Relaxed structures from a DFT study of an adlayer of SiH on Rh(211)

They can include metastable forms and reference structures, such as a clean host or a free molecule. Learned potentials proposed many of the starting structures, and made any amorphous part.

A slab (H8Rh72Si8), relaxed in rev-vdW-DF2 with the first 36 atoms held:
88
Lattice="10.4379 0 0 -2.0876 10.227 0 0 0 25" pbc="T T F"
Rh 9.394 0.852 6
Rh 7.307 2.557 6
Rh 5.219 4.261 6
Rh 3.131 5.966 6
Rh 1.044 7.67 6
Rh -1.044 9.375 6
Rh 3.479 0 6.778
Rh 1.392 1.704 6.778
Rh -0.696 3.409 6.778
Rh 7.654 5.114 6.778
Rh 5.567 6.818 6.778
Rh 3.479 8.523 6.778
Rh 5.915 0.852 7.556
Rh 3.827 2.557 7.556
Rh 1.74 4.261 7.556
Rh -0.348 5.966 7.556
Rh 8.002 7.67 7.556
Rh 5.915 9.375 7.556
Rh 0 0 8.334
Rh 8.35 1.704 8.334
Rh 6.263 3.409 8.334
Rh 4.175 5.114 8.334
Rh 2.088 6.818 8.334
Rh 0 8.523 8.334
Rh 2.436 0.852 9.112
Rh 0.348 2.557 9.112
Rh 8.698 4.261 9.112
Rh 6.611 5.966 9.112
Rh 4.523 7.67 9.112
Rh 2.436 9.375 9.112
Rh 6.959 0 9.89
Rh 4.871 1.704 9.89
Rh 2.783 3.409 9.89
Rh 0.696 5.114 9.89
Rh -1.392 6.818 9.89
Rh 6.959 8.523 9.89
Rh 9.386 0.845 10.612
Rh 7.301 2.542 10.608
Rh 5.212 4.238 10.596
Rh 3.123 5.957 10.614
Rh 1.026 7.663 10.604
Rh -1.059 9.359 10.611
Rh 1.374 1.688 11.444
Rh 7.645 5.097 11.446
Rh 5.565 6.806 11.436
Rh 3.475 8.513 11.434
Rh 1.379 10.223 11.433
Rh 9.729 3.396 11.458
Rh 5.914 0.858 12.18
Rh 3.817 2.565 12.196
Rh 1.72 4.255 12.203
Rh -0.349 5.951 12.201
Rh 8.009 7.661 12.191
Rh 5.907 9.352 12.202
Rh 4.203 5.14 12.947
Rh 8.352 1.702 12.985
Rh 6.269 3.437 12.987
Rh 2.083 6.841 12.969
Rh 0.036 8.567 13.003
Rh -2.06 10.226 12.998
Rh 2.465 0.872 13.783
Rh 6.613 5.98 13.779
Rh 2.444 9.401 13.78
Rh 0.303 2.473 13.861
Rh 8.631 4.189 13.885
Rh 4.495 7.642 13.922
Rh 4.903 1.705 14.518
Rh 6.938 8.534 14.521
Rh 4.868 10.223 14.5
Rh 2.86 3.441 14.613
Rh -1.387 6.864 14.572
Rh 0.723 5.131 14.769
Si 3.029 5.829 14.876
Si 9.246 0.67 15.001
Si 7.167 2.372 15.012
Si 5.101 4.083 14.985
Si 0.918 7.529 14.967
Si -1.225 9.18 14.993
H 3.994 7.011 15.548
Si 1.024 3.089 15.94
Si 9.124 5.048 15.96
H 5.641 4.702 16.248
H 1.403 8.171 16.237
H -0.728 9.838 16.253
H 9.497 1.01 16.447
H 7.454 2.667 16.462
H 0.708 2.654 17.343
H 8.739 4.656 17.359

A slab (H8Rh72Si8), relaxed in rev-vdW-DF2 with the first 36 atoms held:
88
Lattice="10.4379 0 0 -2.0876 10.227 0 0 0 25" pbc="T T F"
Rh 9.394 0.852 6
Rh 7.307 2.557 6
Rh 5.219 4.261 6
Rh 3.131 5.966 6
Rh 1.044 7.67 6
Rh -1.044 9.375 6
Rh 3.479 0 6.778
Rh 1.392 1.704 6.778
Rh -0.696 3.409 6.778
Rh 7.654 5.114 6.778
Rh 5.567 6.818 6.778
Rh 3.479 8.523 6.778
Rh 5.915 0.852 7.556
Rh 3.827 2.557 7.556
Rh 1.74 4.261 7.556
Rh -0.348 5.966 7.556
Rh 8.002 7.67 7.556
Rh 5.915 9.375 7.556
Rh 0 0 8.334
Rh 8.35 1.704 8.334
Rh 6.263 3.409 8.334
Rh 4.175 5.114 8.334
Rh 2.088 6.818 8.334
Rh 0 8.523 8.334
Rh 2.436 0.852 9.112
Rh 0.348 2.557 9.112
Rh 8.698 4.261 9.112
Rh 6.611 5.966 9.112
Rh 4.523 7.67 9.112
Rh 2.436 9.375 9.112
Rh 6.959 0 9.89
Rh 4.871 1.704 9.89
Rh 2.783 3.409 9.89
Rh 0.696 5.114 9.89
Rh -1.392 6.818 9.89
Rh 6.959 8.523 9.89
Rh 9.39 0.847 10.616
Rh 7.293 2.536 10.617
Rh 5.201 4.244 10.617
Rh 3.127 5.96 10.616
Rh 1.03 7.649 10.616
Rh -1.062 9.357 10.616
Rh 1.386 1.7 11.439
Rh 9.739 3.401 11.439
Rh 7.63 5.084 11.446
Rh 5.56 6.813 11.44
Rh 3.476 8.516 11.439
Rh 1.368 10.198 11.446
Rh 5.913 0.847 12.196
Rh 3.822 2.554 12.195
Rh 1.739 4.26 12.189
Rh -0.35 5.959 12.193
Rh 7.997 7.666 12.193
Rh 5.914 9.373 12.19
Rh 0.024 0.014 13
Rh 8.358 1.73 13.001
Rh 6.285 3.436 13.024
Rh 4.199 5.127 13.001
Rh 2.096 6.844 12.999
Rh 0.022 8.549 13.02
Rh 2.459 0.855 13.773
Rh 8.697 4.284 13.774
Rh 6.634 5.969 13.774
Rh 2.433 9.398 13.773
Rh 0.285 2.48 13.878
Rh 4.459 7.593 13.881
Rh 4.864 1.697 14.539
Rh 9.042 6.812 14.536
Rh 6.956 0.016 14.569
Rh 2.8 3.41 14.568
Rh 0.693 5.134 14.566
Rh 6.979 8.523 14.566
Si 9.267 0.695 15.009
Si 7.122 2.347 14.999
Si 5.051 4.039 14.999
Si 3.004 5.81 15.01
Si 0.862 7.465 14.998
Si -1.209 9.154 14.998
Si 0.928 3.275 15.928
Si 5.112 8.383 15.929
H 7.66 2.99 16.25
H 5.574 4.696 16.249
H 1.402 8.111 16.247
H -0.683 9.812 16.246
H 9.546 1.035 16.448
H 3.279 6.149 16.45
H 0.612 2.898 17.35
H 4.806 7.998 17.352

A slab (H8Rh72Si8), relaxed in rev-vdW-DF2 with the first 36 atoms held:
88
Lattice="10.4379 0 0 -2.0876 10.227 0 0 0 25" pbc="T T F"
Rh 9.394 0.852 6
Rh 7.307 2.557 6
Rh 5.219 4.261 6
Rh 3.131 5.966 6
Rh 1.044 7.67 6
Rh -1.044 9.375 6
Rh 3.479 0 6.778
Rh 1.392 1.704 6.778
Rh -0.696 3.409 6.778
Rh 7.654 5.114 6.778
Rh 5.567 6.818 6.778
Rh 3.479 8.523 6.778
Rh 5.915 0.852 7.556
Rh 3.827 2.557 7.556
Rh 1.74 4.261 7.556
Rh -0.348 5.966 7.556
Rh 8.002 7.67 7.556
Rh 5.915 9.375 7.556
Rh 0 0 8.334
Rh 8.35 1.704 8.334
Rh 6.263 3.409 8.334
Rh 4.175 5.114 8.334
Rh 2.088 6.818 8.334
Rh 0 8.523 8.334
Rh 2.436 0.852 9.112
Rh 0.348 2.557 9.112
Rh 8.698 4.261 9.112
Rh 6.611 5.966 9.112
Rh 4.523 7.67 9.112
Rh 2.436 9.375 9.112
Rh 6.959 0 9.89
Rh 4.871 1.704 9.89
Rh 2.783 3.409 9.89
Rh 0.696 5.114 9.89
Rh -1.392 6.818 9.89
Rh 6.959 8.523 9.89
Rh 9.38 0.833 10.617
Rh 7.298 2.546 10.608
Rh 5.22 4.243 10.593
Rh 3.12 5.952 10.606
Rh 1.025 7.662 10.605
Rh -1.056 9.363 10.619
Rh 1.375 1.699 11.431
Rh 9.725 3.391 11.444
Rh 3.476 8.509 11.434
Rh 1.386 10.219 11.429
Rh 7.65 5.102 11.459
Rh 5.554 6.799 11.453
Rh 5.926 0.85 12.18
Rh 3.825 2.566 12.183
Rh 1.723 4.265 12.193
Rh -0.363 5.962 12.207
Rh 8 7.655 12.199
Rh 5.906 9.344 12.212
Rh 4.17 5.126 12.938
Rh 0.042 0.038 13.011
Rh 8.382 1.7 12.998
Rh 6.271 3.407 12.974
Rh 2.096 6.868 12.952
Rh 0.014 8.555 13.021
Rh 2.455 0.886 13.779
Rh 0.386 2.569 13.774
Rh 2.441 9.405 13.779
Rh 8.653 4.165 13.876
Rh 6.532 5.879 13.863
Rh 4.471 7.646 13.943
Rh 6.938 0.015 14.523
Rh 4.881 1.717 14.492
Rh 2.844 3.426 14.541
Rh 0.769 5.143 14.604
Rh 6.954 8.566 14.566
Rh -1.388 6.82 14.712
Si 3.015 5.802 14.907
Si 9.218 0.658 14.99
Si 7.162 2.374 15.011
Si 5.1 4.112 15.018
Si 0.929 7.516 14.966
Si -1.189 9.212 14.979
H 3.932 7.056 15.547
Si 9.381 4.834 15.948
Si 7.037 6.741 15.938
H 9.726 1.31 16.249
H 1.445 8.136 16.234
H -0.708 9.844 16.254
H 7.417 2.699 16.461
H 5.389 4.384 16.473
H 6.663 6.348 17.34
H 9.061 4.404 17.352

A slab (H10Rh72Si10), relaxed in rev-vdW-DF2 with the first 36 atoms held:
92
Lattice="10.4379 0 0 -2.0876 10.227 0 0 0 25" pbc="T T F"
Rh 9.394 0.852 6
Rh 7.307 2.557 6
Rh 5.219 4.261 6
Rh 3.131 5.966 6
Rh 1.044 7.67 6
Rh -1.044 9.375 6
Rh 3.479 0 6.778
Rh 1.392 1.704 6.778
Rh -0.696 3.409 6.778
Rh 7.654 5.114 6.778
Rh 5.567 6.818 6.778
Rh 3.479 8.523 6.778
Rh 5.915 0.852 7.556
Rh 3.827 2.557 7.556
Rh 1.74 4.261 7.556
Rh -0.348 5.966 7.556
Rh 8.002 7.67 7.556
Rh 5.915 9.375 7.556
Rh 0 0 8.334
Rh 8.35 1.704 8.334
Rh 6.263 3.409 8.334
Rh 4.175 5.114 8.334
Rh 2.088 6.818 8.334
Rh 0 8.523 8.334
Rh 2.436 0.852 9.112
Rh 0.348 2.557 9.112
Rh 8.698 4.261 9.112
Rh 6.611 5.966 9.112
Rh 4.523 7.67 9.112
Rh 2.436 9.375 9.112
Rh 6.959 0 9.89
Rh 4.871 1.704 9.89
Rh 2.783 3.409 9.89
Rh 0.696 5.114 9.89
Rh -1.392 6.818 9.89
Rh 6.959 8.523 9.89
Rh 9.387 0.846 10.607
Rh 7.305 2.554 10.614
Rh 5.21 4.249 10.627
Rh 3.121 5.954 10.627
Rh 1.042 7.668 10.614
Rh -1.049 9.367 10.607
Rh 3.48 0.004 11.446
Rh -0.692 3.41 11.446
Rh 7.654 5.108 11.44
Rh 5.555 6.803 11.443
Rh 3.474 8.521 11.44
Rh 1.381 1.691 11.458
Rh 5.902 0.854 12.191
Rh 3.813 2.541 12.213
Rh 1.727 4.244 12.213
Rh -0.343 5.953 12.191
Rh 8.003 7.668 12.176
Rh 5.912 9.374 12.176
Rh 8.344 1.726 12.955
Rh 6.255 3.427 13.004
Rh 4.193 5.135 13.029
Rh 2.107 6.814 13.004
Rh 0.023 8.52 12.955
Rh 8.345 10.221 12.964
Rh 6.617 5.996 13.791
Rh 4.552 7.682 13.79
Rh 2.364 0.759 13.873
Rh 0.271 2.468 13.873
Rh 8.622 4.196 13.888
Rh 2.387 9.287 13.888
Rh 7.051 0.023 14.526
Rh -1.388 6.913 14.526
Rh 6.973 8.541 14.498
Rh 4.938 1.715 14.682
Rh 2.807 3.438 14.711
Rh 0.693 5.181 14.682
Si 9.296 0.696 15.029
Si 7.241 2.436 15.03
Si 5.114 4.123 14.992
Si 3.017 5.835 14.992
Si 0.939 7.582 15.03
Si -1.177 9.247 15.029
Si 9.089 5.14 15.934
Si 3.218 9.933 15.935
Si 3.035 1.473 15.962
Si 0.837 3.268 15.962
H 5.616 4.711 16.282
H 3.493 6.445 16.282
H 9.564 0.973 16.486
H 7.542 2.697 16.483
H 1.134 7.929 16.482
H -0.959 9.565 16.485
H 2.681 1.023 17.349
H 0.467 2.832 17.35
H 8.719 4.776 17.345
H 2.935 9.499 17.346

A slab (H10Rh72Si10), relaxed in rev-vdW-DF2 with the first 36 atoms held:
92
Lattice="10.4379 0 0 -2.0876 10.227 0 0 0 25" pbc="T T F"
Rh 9.394 0.852 6
Rh 7.307 2.557 6
Rh 5.219 4.261 6
Rh 3.131 5.966 6
Rh 1.044 7.67 6
Rh -1.044 9.375 6
Rh 3.479 0 6.778
Rh 1.392 1.704 6.778
Rh -0.696 3.409 6.778
Rh 7.654 5.114 6.778
Rh 5.567 6.818 6.778
Rh 3.479 8.523 6.778
Rh 5.915 0.852 7.556
Rh 3.827 2.557 7.556
Rh 1.74 4.261 7.556
Rh -0.348 5.966 7.556
Rh 8.002 7.67 7.556
Rh 5.915 9.375 7.556
Rh 0 0 8.334
Rh 8.35 1.704 8.334
Rh 6.263 3.409 8.334
Rh 4.175 5.114 8.334
Rh 2.088 6.818 8.334
Rh 0 8.523 8.334
Rh 2.436 0.852 9.112
Rh 0.348 2.557 9.112
Rh 8.698 4.261 9.112
Rh 6.611 5.966 9.112
Rh 4.523 7.67 9.112
Rh 2.436 9.375 9.112
Rh 6.959 0 9.89
Rh 4.871 1.704 9.89
Rh 2.783 3.409 9.89
Rh 0.696 5.114 9.89
Rh -1.392 6.818 9.89
Rh 6.959 8.523 9.89
Rh 9.383 0.838 10.613
Rh 7.3 2.554 10.619
Rh 5.218 4.255 10.619
Rh 3.12 5.952 10.613
Rh 1.038 7.668 10.619
Rh -1.045 9.368 10.619
Rh 1.386 1.702 11.44
Rh 9.741 3.403 11.439
Rh 5.561 6.815 11.44
Rh 3.478 8.517 11.44
Rh 7.653 5.112 11.453
Rh 1.39 10.225 11.453
Rh 5.903 0.846 12.2
Rh 3.823 2.544 12.2
Rh 1.736 4.257 12.193
Rh -0.36 5.959 12.2
Rh 7.998 7.657 12.2
Rh 5.912 9.371 12.193
Rh 0.008 0.026 12.985
Rh 8.374 1.718 12.985
Rh 6.253 3.397 13
Rh 4.184 5.14 12.985
Rh 2.112 6.832 12.985
Rh -0.01 8.51 13
Rh 0.36 2.571 13.768
Rh 4.535 7.685 13.768
Rh 2.361 0.782 13.879
Rh 8.644 4.174 13.879
Rh 6.536 5.895 13.881
Rh 2.381 9.288 13.88
Rh 7.001 0.028 14.561
Rh 2.803 3.455 14.561
Rh 0.737 5.141 14.562
Rh 6.978 8.569 14.561
Rh 4.883 1.719 14.668
Rh -1.38 6.832 14.668
Si 9.252 0.678 14.998
Si 7.212 2.422 15.025
Si 5.106 4.141 15.025
Si 2.989 5.791 14.997
Si 0.949 7.535 15.025
Si -1.157 9.254 15.025
Si 2.9 1.643 15.944
Si 9.38 4.874 15.943
Si 7.075 6.757 15.944
Si 3.118 9.988 15.944
H 9.777 1.321 16.256
H 3.515 6.436 16.254
H 7.472 2.74 16.473
H 5.364 4.458 16.474
H 1.209 7.852 16.473
H -0.898 9.573 16.473
H 2.548 1.256 17.354
H 9.069 4.451 17.353
H 6.723 6.373 17.355
H 2.81 9.566 17.354

A slab (H10Rh72Si10), relaxed in rev-vdW-DF2 with the first 36 atoms held:
92
Lattice="10.4379 0 0 -2.0876 10.227 0 0 0 25" pbc="T T F"
Rh 9.394 0.852 6
Rh 7.307 2.557 6
Rh 5.219 4.261 6
Rh 3.131 5.966 6
Rh 1.044 7.67 6
Rh -1.044 9.375 6
Rh 3.479 0 6.778
Rh 1.392 1.704 6.778
Rh -0.696 3.409 6.778
Rh 7.654 5.114 6.778
Rh 5.567 6.818 6.778
Rh 3.479 8.523 6.778
Rh 5.915 0.852 7.556
Rh 3.827 2.557 7.556
Rh 1.74 4.261 7.556
Rh -0.348 5.966 7.556
Rh 8.002 7.67 7.556
Rh 5.915 9.375 7.556
Rh 0 0 8.334
Rh 8.35 1.704 8.334
Rh 6.263 3.409 8.334
Rh 4.175 5.114 8.334
Rh 2.088 6.818 8.334
Rh 0 8.523 8.334
Rh 2.436 0.852 9.112
Rh 0.348 2.557 9.112
Rh 8.698 4.261 9.112
Rh 6.611 5.966 9.112
Rh 4.523 7.67 9.112
Rh 2.436 9.375 9.112
Rh 6.959 0 9.89
Rh 4.871 1.704 9.89
Rh 2.783 3.409 9.89
Rh 0.696 5.114 9.89
Rh -1.392 6.818 9.89
Rh 6.959 8.523 9.89
Rh 9.385 0.845 10.609
Rh 7.305 2.555 10.615
Rh 5.214 4.251 10.609
Rh 3.123 5.958 10.62
Rh 1.038 7.663 10.624
Rh -1.05 9.365 10.62
Rh 1.391 1.701 11.441
Rh 5.563 6.816 11.441
Rh 3.477 8.515 11.447
Rh 1.385 10.223 11.447
Rh -0.696 3.407 11.45
Rh 7.652 5.113 11.45
Rh 5.912 0.848 12.193
Rh 3.822 2.549 12.185
Rh 1.73 4.258 12.202
Rh -0.363 5.948 12.212
Rh 8.001 7.66 12.202
Rh 5.909 9.368 12.185
Rh 0.028 0.013 12.973
Rh 8.356 1.701 12.973
Rh 6.259 3.414 12.973
Rh 4.183 5.144 12.974
Rh 2.091 6.822 13.014
Rh 0.003 8.527 13.014
Rh 2.444 0.867 13.773
Rh 4.536 7.681 13.774
Rh 0.287 2.462 13.893
Rh 8.633 4.181 13.858
Rh 6.531 5.887 13.893
Rh 2.379 9.306 13.884
Rh 6.99 0.018 14.56
Rh 4.882 1.739 14.56
Rh 2.859 3.433 14.555
Rh 6.968 8.602 14.554
Rh 0.729 5.127 14.691
Rh -1.386 6.854 14.691
Si 7.184 2.407 15.003
Si 3.029 5.812 14.974
Si 0.951 7.558 15.042
Si -1.174 9.245 14.975
Si 9.272 0.722 15.052
Si 5.115 4.116 15.052
Si 1.086 3.127 15.941
Si 7.02 6.804 15.94
Si 3.034 10.107 15.921
Si 9.239 4.925 15.963
H 3.514 6.375 16.283
H -0.722 9.834 16.284
H 9.517 1.076 16.497
H 7.442 2.723 16.452
H 5.412 4.43 16.496
H 1.228 7.899 16.482
H 8.865 4.468 17.344
H 0.793 2.706 17.354
H 6.663 6.436 17.353
H 2.74 9.743 17.352

A slab (H10Rh72Si10), relaxed in rev-vdW-DF2 with the first 36 atoms held:
92
Lattice="10.4379 0 0 -2.0876 10.227 0 0 0 25" pbc="T T F"
Rh 9.394 0.852 6
Rh 7.307 2.557 6
Rh 5.219 4.261 6
Rh 3.131 5.966 6
Rh 1.044 7.67 6
Rh -1.044 9.375 6
Rh 3.479 0 6.778
Rh 1.392 1.704 6.778
Rh -0.696 3.409 6.778
Rh 7.654 5.114 6.778
Rh 5.567 6.818 6.778
Rh 3.479 8.523 6.778
Rh 5.915 0.852 7.556
Rh 3.827 2.557 7.556
Rh 1.74 4.261 7.556
Rh -0.348 5.966 7.556
Rh 8.002 7.67 7.556
Rh 5.915 9.375 7.556
Rh 0 0 8.334
Rh 8.35 1.704 8.334
Rh 6.263 3.409 8.334
Rh 4.175 5.114 8.334
Rh 2.088 6.818 8.334
Rh 0 8.523 8.334
Rh 2.436 0.852 9.112
Rh 0.348 2.557 9.112
Rh 8.698 4.261 9.112
Rh 6.611 5.966 9.112
Rh 4.523 7.67 9.112
Rh 2.436 9.375 9.112
Rh 6.959 0 9.89
Rh 4.871 1.704 9.89
Rh 2.783 3.409 9.89
Rh 0.696 5.114 9.89
Rh -1.392 6.818 9.89
Rh 6.959 8.523 9.89
Rh 9.381 0.836 10.617
Rh 7.302 2.554 10.617
Rh 5.225 4.249 10.603
Rh 3.123 5.956 10.607
Rh 1.031 7.674 10.603
Rh -1.046 9.37 10.617
Rh 1.385 1.705 11.437
Rh -0.695 3.403 11.437
Rh 5.563 6.815 11.445
Rh 3.478 8.518 11.445
Rh 3.477 0.005 11.45
Rh 7.66 5.112 11.451
Rh 5.907 0.846 12.198
Rh 3.824 2.546 12.205
Rh 1.736 4.257 12.197
Rh -0.358 5.96 12.205
Rh 7.998 7.661 12.198
Rh 5.895 9.351 12.217
Rh 4.189 5.129 12.937
Rh 2.1 6.835 12.937
Rh 0.012 0.03 12.985
Rh 8.377 1.722 12.984
Rh 6.26 3.397 12.996
Rh -0.011 8.517 12.996
Rh 0.367 2.58 13.761
Rh 2.362 0.793 13.883
Rh 8.655 4.177 13.883
Rh 6.551 5.893 13.851
Rh 2.376 9.302 13.851
Rh 4.495 7.636 13.966
Rh 7.008 0.036 14.56
Rh 2.825 3.479 14.59
Rh 0.756 5.168 14.59
Rh 6.984 8.578 14.56
Rh 4.891 1.726 14.672
Rh -1.374 6.842 14.672
Si 3.014 5.822 14.915
Si 9.261 0.689 14.992
Si 7.217 2.428 15.027
Si 5.121 4.162 15.018
Si 0.967 7.554 15.018
Si -1.152 9.261 15.027
H 3.98 7.006 15.575
Si 2.91 1.643 15.947
Si 9.379 4.884 15.947
Si 7.07 6.756 15.927
Si 3.118 9.982 15.927
H 9.778 1.322 16.258
H 7.483 2.739 16.476
H 5.405 4.476 16.464
H 1.216 7.896 16.464
H -0.9 9.584 16.476
H 6.697 6.367 17.33
H 2.811 9.539 17.33
H 2.555 1.257 17.356
H 9.072 4.459 17.356

A slab (H12Rh72Si12), relaxed in rev-vdW-DF2 with the first 36 atoms held:
96
Lattice="10.4379 0 0 -2.0876 10.227 0 0 0 25" pbc="T T F"
Rh 9.394 0.852 6
Rh 7.307 2.557 6
Rh 5.219 4.261 6
Rh 3.131 5.966 6
Rh 1.044 7.67 6
Rh -1.044 9.375 6
Rh 3.479 0 6.778
Rh 1.392 1.704 6.778
Rh -0.696 3.409 6.778
Rh 7.654 5.114 6.778
Rh 5.567 6.818 6.778
Rh 3.479 8.523 6.778
Rh 5.915 0.852 7.556
Rh 3.827 2.557 7.556
Rh 1.74 4.261 7.556
Rh -0.348 5.966 7.556
Rh 8.002 7.67 7.556
Rh 5.915 9.375 7.556
Rh 0 0 8.334
Rh 8.35 1.704 8.334
Rh 6.263 3.409 8.334
Rh 4.175 5.114 8.334
Rh 2.088 6.818 8.334
Rh 0 8.523 8.334
Rh 2.436 0.852 9.112
Rh 0.348 2.557 9.112
Rh 8.698 4.261 9.112
Rh 6.611 5.966 9.112
Rh 4.523 7.67 9.112
Rh 2.436 9.375 9.112
Rh 6.959 0 9.89
Rh 4.871 1.704 9.89
Rh 2.783 3.409 9.89
Rh 0.696 5.114 9.89
Rh -1.392 6.818 9.89
Rh 6.959 8.523 9.89
Rh 9.393 0.85 10.619
Rh 7.305 2.555 10.619
Rh 5.218 4.259 10.619
Rh 3.13 5.964 10.619
Rh 1.042 7.668 10.619
Rh -1.045 9.373 10.619
Rh 3.48 0 11.447
Rh 1.392 1.706 11.447
Rh -0.695 3.41 11.447
Rh 7.655 5.114 11.447
Rh 5.568 6.818 11.447
Rh 3.48 8.523 11.447
Rh 5.906 0.841 12.197
Rh 3.819 2.546 12.197
Rh 1.731 4.25 12.197
Rh -0.356 5.955 12.197
Rh 7.994 7.659 12.197
Rh 5.906 9.364 12.197
Rh 8.347 1.7 12.975
Rh 6.259 3.405 12.975
Rh 4.172 5.109 12.975
Rh 2.084 6.814 12.975
Rh -0.003 8.518 12.975
Rh 8.347 10.223 12.975
Rh 2.376 0.78 13.873
Rh 0.288 2.482 13.879
Rh 8.639 4.188 13.873
Rh 6.55 5.891 13.879
Rh 4.464 7.598 13.873
Rh 2.376 9.301 13.879
Rh 7.024 0.079 14.644
Rh 4.936 1.783 14.644
Rh 2.848 3.487 14.644
Rh 0.76 5.191 14.643
Rh -1.327 6.896 14.643
Rh 7.023 8.601 14.644
Si 9.34 0.785 15.044
Si 7.252 2.489 15.041
Si 5.164 4.194 15.044
Si 3.076 5.898 15.04
Si 0.989 7.602 15.043
Si -1.099 9.307 15.04
Si 3.022 1.569 15.946
Si 9.284 4.978 15.947
Si 5.109 8.387 15.946
Si 0.936 3.276 15.951
Si 7.199 6.685 15.951
Si 3.024 10.095 15.951
H 9.569 1.064 16.506
H 7.484 2.773 16.502
H 5.393 4.474 16.506
H 3.308 6.183 16.501
H 1.218 7.883 16.505
H -0.866 9.59 16.501
H 2.672 1.141 17.342
H 0.591 2.853 17.349
H 8.935 4.55 17.342
H 6.854 6.262 17.349
H 4.76 7.959 17.342
H 2.678 9.671 17.349

A slab (H12Rh72Si12), relaxed in rev-vdW-DF2 with the first 36 atoms held:
96
Lattice="10.4379 0 0 -2.0876 10.227 0 0 0 25" pbc="T T F"
Rh 9.394 0.852 6
Rh 7.307 2.557 6
Rh 5.219 4.261 6
Rh 3.131 5.966 6
Rh 1.044 7.67 6
Rh -1.044 9.375 6
Rh 3.479 0 6.778
Rh 1.392 1.704 6.778
Rh -0.696 3.409 6.778
Rh 7.654 5.114 6.778
Rh 5.567 6.818 6.778
Rh 3.479 8.523 6.778
Rh 5.915 0.852 7.556
Rh 3.827 2.557 7.556
Rh 1.74 4.261 7.556
Rh -0.348 5.966 7.556
Rh 8.002 7.67 7.556
Rh 5.915 9.375 7.556
Rh 0 0 8.334
Rh 8.35 1.704 8.334
Rh 6.263 3.409 8.334
Rh 4.175 5.114 8.334
Rh 2.088 6.818 8.334
Rh 0 8.523 8.334
Rh 2.436 0.852 9.112
Rh 0.348 2.557 9.112
Rh 8.698 4.261 9.112
Rh 6.611 5.966 9.112
Rh 4.523 7.67 9.112
Rh 2.436 9.375 9.112
Rh 6.959 0 9.89
Rh 4.871 1.704 9.89
Rh 2.783 3.409 9.89
Rh 0.696 5.114 9.89
Rh -1.392 6.818 9.89
Rh 6.959 8.523 9.89
Rh 9.388 0.845 10.613
Rh 7.302 2.554 10.613
Rh 5.222 4.256 10.617
Rh 3.132 5.966 10.623
Rh 1.038 7.672 10.617
Rh -1.046 9.369 10.613
Rh 3.474 0.009 11.448
Rh 1.398 1.71 11.436
Rh -0.691 3.416 11.437
Rh 7.665 5.111 11.448
Rh 5.553 6.823 11.44
Rh 3.487 8.509 11.44
Rh 5.91 0.828 12.19
Rh 3.819 2.54 12.209
Rh 1.736 4.257 12.201
Rh -0.362 5.954 12.21
Rh 7.98 7.661 12.19
Rh 5.898 9.354 12.228
Rh 0.016 0.001 12.918
Rh 8.348 1.72 12.918
Rh 6.242 3.398 12.993
Rh 4.16 5.14 12.982
Rh 2.116 6.809 12.982
Rh -0.006 8.5 12.993
Rh 0.288 2.484 13.832
Rh 6.537 5.944 13.773
Rh 2.429 9.298 13.773
Rh 2.37 0.751 13.91
Rh 8.612 4.177 13.91
Rh 4.927 1.683 14.643
Rh 9.014 6.869 14.643
Rh 7.107 0.163 14.651
Rh 2.838 3.429 14.695
Rh 0.704 5.171 14.695
Rh 7.089 8.7 14.651
Si 9.408 0.869 15.026
Si 5.126 4.165 14.986
Si 2.971 5.77 14.979
Si 0.968 7.56 14.986
Si 7.229 2.508 15.066
Rh 4.436 7.563 15.105
Si -1.076 9.29 15.067
Si 0.888 3.219 15.937
Si 6.806 6.751 15.879
Si 3.166 9.723 15.879
Si 3.085 1.487 15.984
Si 9.19 5.025 15.984
H 3.727 6.696 16.326
H 5.461 4.448 16.423
H 1.178 7.945 16.423
Si 5.647 9.046 16.439
H 9.6 1.105 16.509
H 7.396 2.818 16.534
H -0.805 9.515 16.534
H 0.547 2.8 17.336
H 6.75 6.28 17.303
H 2.716 9.573 17.303
H 2.762 1.057 17.387
H 8.834 4.622 17.387
H 5.831 9.272 17.907
